Relaxed structures from a DFT study of AlMe2(OiPr) adsorbed on bare α-quartz SiO2(0001), closed by siloxane bridges

They can include metastable forms and reference structures, such as a clean host or a free molecule. Learned potentials proposed many of the starting structures, and made any amorphous part.

A slab (AlC5H27O78Si35), relaxed in r2SCAN+rVV10 with the first 56 atoms held:
146
Lattice="12.8783 0 0 -6.4392 11.153 0 0 0 32" pbc="T T F"
O 4.898 0.035 5
H 0.004 0.703 5.009
O 0.299 1.628 5
H 8.283 2.296 5.009
O 8.578 3.221 5
H 3.683 3.89 5.009
O 3.978 4.815 5
H -0.916 5.483 5.009
O -0.621 6.408 5
H 7.363 7.076 5.009
O 7.658 8.001 5
H 2.764 8.669 5.009
O 3.058 9.595 5
H -1.836 10.263 5.009
H 6.634 0.006 5.192
H 2.035 1.599 5.192
H 10.314 3.192 5.192
H 5.714 4.786 5.192
H 1.115 6.379 5.192
H -3.485 7.972 5.192
H 4.794 9.565 5.192
O 7.541 0.274 5.441
O 2.942 1.867 5.441
O -1.658 3.46 5.441
O 6.621 5.053 5.441
O 2.022 6.647 5.441
O -2.578 8.24 5.441
O 5.701 9.833 5.441
Si 4.106 0.968 6.098
Si -0.493 2.562 6.098
Si 7.786 4.155 6.098
Si 3.187 5.748 6.098
Si -1.413 7.341 6.098
Si 6.866 8.935 6.098
Si 2.267 10.528 6.098
O 9.677 0.513 6.697
O 5.077 2.107 6.697
O 0.478 3.7 6.697
O 8.757 5.293 6.697
O 4.157 6.887 6.697
O -0.442 8.48 6.697
O -5.042 10.073 6.697
O -0.869 1.538 7.291
O 7.41 3.131 7.291
O 2.81 4.724 7.291
O -1.789 6.317 7.291
O 6.49 7.911 7.291
O 1.891 9.504 7.291
O -2.709 11.097 7.291
Si 10.744 0.739 7.89
Si 6.144 2.333 7.89
Si 1.545 3.926 7.89
Si -3.054 5.519 7.89
Si 5.224 7.113 7.89
Si 0.625 8.706 7.89
Si -3.974 10.299 7.89
O 6.513 0.867 8.441
O 2.006 2.474 8.403
O -3.561 8.848 8.448
O 10.21 4.068 8.462
O 5.609 5.655 8.455
O 1.002 7.246 8.462
O 4.76 10.478 8.528
O 10.125 1.583 9.117
O 5.542 3.159 9.133
O 0.925 4.737 9.13
O -3.66 6.354 9.126
O 4.674 7.973 9.143
O 0.03 9.534 9.136
O -4.572 11.135 9.128
Si 1.883 1.497 9.667
Si 10.119 3.072 9.719
Si 5.528 4.66 9.712
Si 0.905 6.238 9.711
Si -3.679 7.855 9.704
Si -0.021 11.037 9.707
Si 4.636 9.463 9.786
O 0.545 1.701 10.555
O 7.867 7.985 10.621
O 3.199 9.567 10.577
O 7.644 0.295 10.675
O 3.119 1.83 10.657
O 8.817 3.155 10.688
O -1.523 3.45 10.689
O 4.223 4.771 10.671
O 6.781 4.989 10.675
O -0.401 6.34 10.672
O 2.156 6.56 10.678
O -2.44 8.184 10.691
O -1.335 11.108 10.66
O 5.683 9.771 10.952
Si 0.518 1.438 12.161
Si 7.811 7.8 12.239
Si 3.142 9.378 12.177
Si 7.751 0.314 12.287
Si 3.214 1.921 12.272
Si 8.772 2.989 12.31
Si -1.381 3.47 12.3
Si 4.195 4.614 12.295
Si 6.919 5.08 12.286
Si -0.441 6.187 12.297
Si 2.291 6.656 12.287
Si -2.331 8.262 12.304
Si -1.396 10.976 12.286
O -5.744 11.038 12.457
O 7.959 6.242 12.639
O 3.311 7.847 12.62
Si 5.968 9.912 12.643
O 8.81 1.432 12.722
O 4.26 3.058 12.699
O -0.367 4.636 12.725
O -1.32 9.432 12.727
O 3.703 0.496 12.845
O -0.842 2.027 12.781
O 1.794 10.006 12.778
O 6.306 0.595 12.931
O 1.749 2.234 12.855
O 7.438 3.672 12.868
O 2.854 5.272 12.873
O 5.471 5.366 12.931
O -1.781 6.856 12.864
O 0.842 6.936 12.93
O 6.468 8.376 12.864
O -3.794 8.548 12.909
O 10.054 3.711 12.969
O 4.32 10.191 12.991
H -4.811 10.121 14.546
O 6.029 10.233 14.481
Al 4.283 10.368 14.947
H 10.628 1.792 15.086
H 4.052 7.83 15.332
C -5.63 10.195 15.264
H 0.919 1.197 15.365
H 2.47 8.603 15.423
H 9.074 1.088 15.526
C 10.157 0.955 15.603
H 7.097 8.062 15.56
C 3.528 8.725 15.677
C 0.936 0.338 16.037
C 7.232 8.968 16.152
H 1.879 0.353 16.587
H 10.4 1.05 16.667
H -4.704 8.89 16.697
H 0.121 0.445 16.757
H 3.579 8.732 16.771
H 6.421 9.026 16.882

A slab (AlC5H27O78Si35), relaxed in r2SCAN+rVV10 with the first 56 atoms held:
146
Lattice="12.8783 0 0 -6.4392 11.153 0 0 0 32" pbc="T T F"
O 4.898 0.035 5
H 0.004 0.703 5.009
O 0.299 1.628 5
H 8.283 2.296 5.009
O 8.578 3.221 5
H 3.683 3.89 5.009
O 3.978 4.815 5
H -0.916 5.483 5.009
O -0.621 6.408 5
H 7.363 7.076 5.009
O 7.658 8.001 5
H 2.764 8.669 5.009
O 3.058 9.595 5
H -1.836 10.263 5.009
H 6.634 0.006 5.192
H 2.035 1.599 5.192
H 10.314 3.192 5.192
H 5.714 4.786 5.192
H 1.115 6.379 5.192
H -3.485 7.972 5.192
H 4.794 9.565 5.192
O 7.541 0.274 5.441
O 2.942 1.867 5.441
O -1.658 3.46 5.441
O 6.621 5.053 5.441
O 2.022 6.647 5.441
O -2.578 8.24 5.441
O 5.701 9.833 5.441
Si 4.106 0.968 6.098
Si -0.493 2.562 6.098
Si 7.786 4.155 6.098
Si 3.187 5.748 6.098
Si -1.413 7.341 6.098
Si 6.866 8.935 6.098
Si 2.267 10.528 6.098
O 9.677 0.513 6.697
O 5.077 2.107 6.697
O 0.478 3.7 6.697
O 8.757 5.293 6.697
O 4.157 6.887 6.697
O -0.442 8.48 6.697
O -5.042 10.073 6.697
O -0.869 1.538 7.291
O 7.41 3.131 7.291
O 2.81 4.724 7.291
O -1.789 6.317 7.291
O 6.49 7.911 7.291
O 1.891 9.504 7.291
O -2.709 11.097 7.291
Si 10.744 0.739 7.89
Si 6.144 2.333 7.89
Si 1.545 3.926 7.89
Si -3.054 5.519 7.89
Si 5.224 7.113 7.89
Si 0.625 8.706 7.89
Si -3.974 10.299 7.89
O -3.563 8.848 8.448
O 6.545 0.88 8.455
O 1.942 2.475 8.464
O 10.227 4.071 8.468
O 5.621 5.66 8.459
O 1.043 7.257 8.451
O 4.708 10.444 8.461
O 10.146 1.579 9.132
O 5.538 3.163 9.127
O 0.952 4.765 9.131
O -3.647 6.357 9.131
O 4.639 7.95 9.134
O 0.023 9.536 9.129
O -4.562 11.133 9.135
Si 1.867 1.479 9.725
Si 10.143 3.075 9.726
Si 5.534 4.661 9.716
Si 0.954 6.266 9.713
Si -3.652 7.859 9.712
Si 4.628 9.449 9.722
Si 0.018 11.036 9.713
O 7.709 0.224 10.674
O 0.558 1.579 10.681
O 3.111 1.834 10.694
O 8.858 3.211 10.706
O -1.492 3.416 10.701
O 4.228 4.773 10.671
O 6.787 4.986 10.68
O -0.362 6.393 10.653
O 2.196 6.607 10.689
O 7.911 7.984 10.652
O -2.41 8.206 10.686
O 3.317 9.55 10.672
O 5.87 9.808 10.693
O -1.29 11.144 10.666
Si 7.845 0.305 12.288
Si 0.524 1.419 12.305
Si 3.245 1.909 12.31
Si 8.802 3.013 12.325
Si -1.328 3.5 12.306
Si 4.199 4.619 12.298
Si 6.926 5.086 12.292
Si -0.397 6.225 12.276
Si 2.325 6.686 12.305
Si 7.874 7.804 12.274
Si -2.282 8.281 12.302
Si 3.276 9.392 12.297
Si 5.999 9.868 12.309
Si -1.321 10.99 12.292
O 7.97 6.245 12.643
O 8.9 1.452 12.656
O 4.277 3.067 12.708
O -0.298 4.666 12.656
O 3.359 7.84 12.706
O -1.248 9.437 12.704
O -5.847 11.022 12.72
O -1.75 6.86 12.846
O 6.525 8.446 12.846
O 3.775 0.493 12.859
O 6.394 0.599 12.918
O -0.822 2.084 12.867
O 1.791 2.182 12.945
O 7.463 3.682 12.873
O 2.853 5.273 12.862
O 5.477 5.375 12.927
O 0.87 6.978 12.928
O -3.736 8.557 12.929
O 1.926 10.044 12.85
O 4.546 10.149 12.94
O 10.092 3.783 12.992
H 10.134 0.754 14.737
H 9.081 6.44 15.111
H -0.25 3.618 15.214
H 7.71 0.453 15.329
Al 10.019 4.04 15.31
H 7.749 5.291 15.324
O 9.308 2.493 15.441
H -0.622 5.333 15.389
C 8.781 5.513 15.604
C 9.723 1.163 15.671
C -0.953 4.325 15.658
C 8.506 0.342 16.067
H 2.317 10.435 16.155
H 11.7 1.636 16.424
C 10.808 1.09 16.735
H -0.821 4.243 16.744
H 8.77 5.722 16.68
H 11.094 0.053 16.926
H 8.119 0.691 17.027
H 10.445 1.523 17.671
